Relaxed point defects in NbTaC2 (P63/mmc)

Each is one defect in a periodic cell, named by the atoms that it adds and removes. Nearby atoms may have rearranged, and its site needn't be the most stable one. Unless it was free, the lattice is the bulk crystal's, which may come from another functional.

One interstitial H atom (C32HNb16Ta16), relaxed in r2SCAN with the lattice free:
65
Lattice="3.1469 5.4506 0 3.1469 -5.4506 0 0 0 -20.9091" pbc="T T T"
C 3.147 -3.635 -19.598
C 1.575 -0.913 -19.598
C 4.722 -0.911 -19.593
C 3.15 1.815 -19.598
Ta 1.575 0.906 -18.379
Ta 3.15 -1.819 -18.339
Ta 4.722 0.904 -18.339
Ta 3.147 3.632 -18.339
C 1.575 -2.728 -17.063
C 4.722 -2.714 -17.073
C 3.161 -0.01 -17.073
C 6.284 -0.01 -17.073
Nb 3.138 -3.63 -15.687
Nb 1.575 -0.924 -15.687
Nb 4.722 -0.911 -15.687
H 1.575 0.906 -15.687
Nb 3.16 1.82 -15.687
C 1.575 -2.728 -14.311
C 4.722 -2.714 -14.301
C 3.161 -0.01 -14.301
C 6.284 -0.01 -14.301
Ta 3.15 -1.819 -13.034
Ta 1.575 0.906 -12.995
Ta 4.722 0.904 -13.034
Ta 3.147 3.632 -13.034
C 3.147 -3.635 -11.776
C 1.575 -0.913 -11.776
C 4.722 -0.911 -11.781
C 3.15 1.815 -11.776
Nb 1.575 -2.728 -10.46
Nb 0.005 -0.001 -10.449
Nb 3.146 -0.001 -10.449
Nb 1.575 2.719 -10.449
C 3.148 -1.82 -9.112
C 1.575 0.906 -9.11
C 4.722 0.907 -9.112
C 3.149 3.631 -9.112
Ta 3.15 -3.637 -7.846
Ta 1.575 -0.91 -7.846
Ta 4.722 -0.911 -7.84
Ta 3.148 1.814 -7.846
C 1.575 -2.728 -6.593
C 3.15 -0.003 -6.592
C 1.575 2.724 -6.592
C 3.148 5.447 -6.592
Nb 3.148 -1.82 -5.232
Nb 1.575 0.906 -5.232
Nb 4.722 0.907 -5.232
Nb 3.149 3.631 -5.232
C 1.575 -2.728 -3.872
C 3.15 -0.003 -3.873
C 1.575 2.724 -3.873
C 3.148 5.447 -3.873
Ta 3.15 -3.637 -2.619
Ta 1.575 -0.91 -2.619
Ta 4.722 -0.911 -2.625
Ta 3.148 1.814 -2.619
C 3.148 -1.82 -1.353
C 1.575 0.906 -1.355
C 4.722 0.907 -1.353
C 3.149 3.631 -1.353
Nb 1.575 -2.728 -0.005
Nb 0.005 -0.001 -0.016
Nb 3.146 -0.001 -0.016
Nb 1.575 2.719 -0.016
